Relaxed structures: Fm-3m SnTe(110) on Fd-3m Si(110)

3 cells of SnTe(110) on 4 of Si(110), with [1-1-2] along [1-10]; the film is strained by −1.0% and −1.0% in the plane and +0.9% along its normal. The learned potential PET-MAD placed the film on the substrate, for up to three pairs of terminations. DFT then relaxed up to 6 Å on each side of the interface, with the rest of the substrate held and the rest of the film rigid, and the same atoms of each slab alone.

The interface (8 H, 96 Si, 30 Sn and 30 Te atoms), relaxed in r2SCAN+rVV10:
164
Lattice="7.6806 0 0 0 10.862 0 0 0 60.48" pbc="T T F"
H 0.008 2.223 7.726
H 3.848 2.223 7.726
H 1.932 4.58 7.726
H 5.772 4.58 7.726
H 0.008 7.654 7.726
H 3.848 7.654 7.726
H 1.932 10.011 7.726
H 5.772 10.011 7.726
Si 1.927 0.02 8.942
Si 5.768 0.02 8.942
Si 0.008 1.355 8.943
Si 3.849 1.355 8.943
Si 1.927 5.451 8.942
Si 5.768 5.451 8.942
Si 0.008 6.786 8.943
Si 3.849 6.786 8.943
Si 0.006 2.723 10.842
Si 3.846 2.723 10.842
Si 1.927 4.077 10.841
Si 5.767 4.077 10.841
Si 0.006 8.154 10.842
Si 3.846 8.154 10.842
Si 1.927 9.508 10.841
Si 5.767 9.508 10.841
Si 1.922 0.004 12.756
Si 5.763 0.004 12.756
Si 0.004 1.359 12.755
Si 3.844 1.359 12.755
Si 1.922 5.435 12.756
Si 5.763 5.435 12.756
Si 0.004 6.79 12.755
Si 3.844 6.79 12.755
Si 0 2.716 14.669
Si 3.84 2.716 14.669
Si 1.92 4.073 14.669
Si 5.76 4.073 14.669
Si 0 8.146 14.669
Si 3.84 8.146 14.669
Si 1.92 9.504 14.669
Si 5.76 9.504 14.669
Si 1.92 0 16.589
Si 5.76 0 16.589
Si 0 1.358 16.589
Si 3.84 1.358 16.589
Si 1.92 5.431 16.589
Si 5.76 5.431 16.589
Si 0 6.789 16.589
Si 3.84 6.789 16.589
Si 0 2.716 18.51
Si 3.84 2.716 18.51
Si 1.92 4.073 18.51
Si 5.76 4.073 18.51
Si 0 8.146 18.51
Si 3.84 8.146 18.51
Si 1.92 9.504 18.51
Si 5.76 9.504 18.51
Si 1.92 0 20.43
Si 5.76 0 20.43
Si 0 1.358 20.43
Si 3.84 1.358 20.43
Si 1.92 5.431 20.43
Si 5.76 5.431 20.43
Si 0 6.789 20.43
Si 3.84 6.789 20.43
Si 0 2.716 22.35
Si 3.84 2.716 22.35
Si 1.92 4.073 22.35
Si 5.76 4.073 22.35
Si 0 8.146 22.35
Si 3.84 8.146 22.35
Si 1.92 9.504 22.35
Si 5.76 9.504 22.35
Si 1.92 0 24.27
Si 5.76 0 24.27
Si 0 1.358 24.27
Si 3.84 1.358 24.27
Si 1.92 5.431 24.27
Si 5.76 5.431 24.27
Si 0 6.789 24.27
Si 3.84 6.789 24.27
Si 0.006 2.732 26.185
Si 3.835 2.758 26.163
Si 1.911 4.103 26.216
Si 5.772 4.105 26.226
Si 0.031 8.098 26.226
Si 3.821 8.119 26.208
Si 5.777 9.438 26.153
Si 1.915 9.491 26.182
Si 5.764 0 27.987
Si 3.841 1.326 28
Si 1.921 0.005 28.078
Si 0.005 1.373 28.097
Si 5.763 5.532 28.142
Si 1.938 5.311 28.248
Si 0.06 6.791 28.225
Si 3.791 6.789 28.161
Si 5.762 4.014 29.907
Si 3.951 2.551 29.961
Si 7.661 8.366 30.021
Si 2.02 9.526 30.007
Si 5.679 9.609 29.955
Si 7.668 2.661 30.075
Si 2.015 3.923 30.229
Si 3.821 8.035 30.163
Sn 5.838 1.142 31.373
Te 2.23 0.146 32.102
Sn 2.631 5.821 32.117
Te 5.209 4.387 32.43
Te 7.518 7.447 32.425
Sn 4.777 9.032 32.677
Te 6.162 0.478 34.268
Sn 1.046 9.427 34.352
Te 1.113 4.054 34.603
Sn 3.618 2.264 34.692
Sn 6.276 5.833 34.854
Te 3.583 7.573 34.9
Te 2.443 0.45 36.843
Sn 7.585 2.225 36.783
Te 4.938 3.96 36.849
Sn 2.263 5.717 36.882
Sn 4.913 9.402 36.896
Te 7.533 7.666 37.002
Te 6.248 0.39 39.154
Sn 3.688 2.2 39.154
Te 1.128 4.01 39.154
Sn 6.248 5.821 39.154
Te 3.688 7.631 39.154
Sn 1.128 9.441 39.154
Te 2.408 0.39 41.415
Sn 7.528 2.2 41.415
Te 4.968 4.01 41.415
Sn 2.408 5.821 41.415
Te 7.528 7.631 41.415
Sn 4.968 9.441 41.415
Te 6.248 0.39 43.676
Sn 3.688 2.2 43.676
Te 1.128 4.01 43.676
Sn 6.248 5.821 43.676
Te 3.688 7.631 43.676
Sn 1.128 9.441 43.676
Te 2.408 0.39 45.937
Sn 7.528 2.2 45.937
Te 4.968 4.01 45.937
Sn 2.408 5.821 45.937
Te 7.528 7.631 45.937
Sn 4.968 9.441 45.937
Te 6.248 0.39 48.198
Sn 3.688 2.2 48.198
Te 1.128 4.01 48.198
Sn 6.248 5.821 48.198
Te 3.688 7.631 48.198
Sn 1.128 9.441 48.198
Te 2.408 0.387 50.592
Te 4.969 4.008 50.592
Te 7.529 7.629 50.592
Sn 7.527 2.204 50.68
Sn 2.407 5.825 50.68
Sn 4.967 9.445 50.68
Sn 3.681 2.203 52.627
Sn 6.241 5.824 52.627
Sn 1.12 9.445 52.627
Te 6.25 0.386 52.717
Te 1.13 4.007 52.717
Te 3.69 7.627 52.717

The strained slab of Fm-3m SnTe(110) alone (30 Sn and 30 Te atoms), relaxed in r2SCAN+rVV10:
60
Lattice="7.6806 0 0 0 10.862 0 0 0 33.6" pbc="T T F"
Te 2.567 0.286 6.657
Te 5.126 3.906 6.658
Te 0.008 7.526 6.657
Sn 7.525 2.208 6.816
Sn 2.406 5.828 6.816
Sn 4.965 9.449 6.814
Sn 3.804 2.129 8.69
Sn 6.365 5.75 8.69
Sn 1.244 9.371 8.689
Te 6.399 0.285 8.832
Te 1.279 3.906 8.832
Te 3.839 7.527 8.832
Te 2.565 0.285 11.188
Sn 7.596 2.161 11.243
Te 5.126 3.906 11.188
Sn 2.475 5.782 11.243
Te 0.005 7.527 11.188
Sn 5.035 9.403 11.243
Te 6.373 0.308 13.373
Sn 3.813 2.119 13.373
Te 1.252 3.929 13.373
Sn 6.373 5.739 13.373
Te 3.813 7.55 13.373
Sn 1.252 9.36 13.373
Te 2.533 0.308 15.634
Sn 7.653 2.119 15.634
Te 5.093 3.929 15.634
Sn 2.533 5.739 15.634
Te 7.653 7.55 15.634
Sn 5.093 9.36 15.634
Te 6.373 0.308 17.895
Sn 3.813 2.119 17.895
Te 1.252 3.929 17.895
Sn 6.373 5.739 17.895
Te 3.813 7.55 17.895
Sn 1.252 9.36 17.895
Te 2.533 0.308 20.156
Sn 7.653 2.119 20.156
Te 5.093 3.929 20.156
Sn 2.533 5.739 20.156
Te 7.653 7.55 20.156
Sn 5.093 9.36 20.156
Te 6.373 0.308 22.417
Sn 3.813 2.119 22.417
Te 1.252 3.929 22.417
Sn 6.373 5.739 22.417
Te 3.813 7.55 22.417
Sn 1.252 9.36 22.417
Te 2.533 0.306 24.81
Te 5.093 3.927 24.81
Te 7.654 7.547 24.81
Sn 7.652 2.123 24.898
Sn 2.532 5.743 24.898
Sn 5.092 9.364 24.898
Sn 3.805 2.122 26.846
Sn 6.366 5.743 26.846
Sn 1.245 9.363 26.846
Te 6.375 0.304 26.935
Te 1.255 3.925 26.935
Te 3.815 7.546 26.935
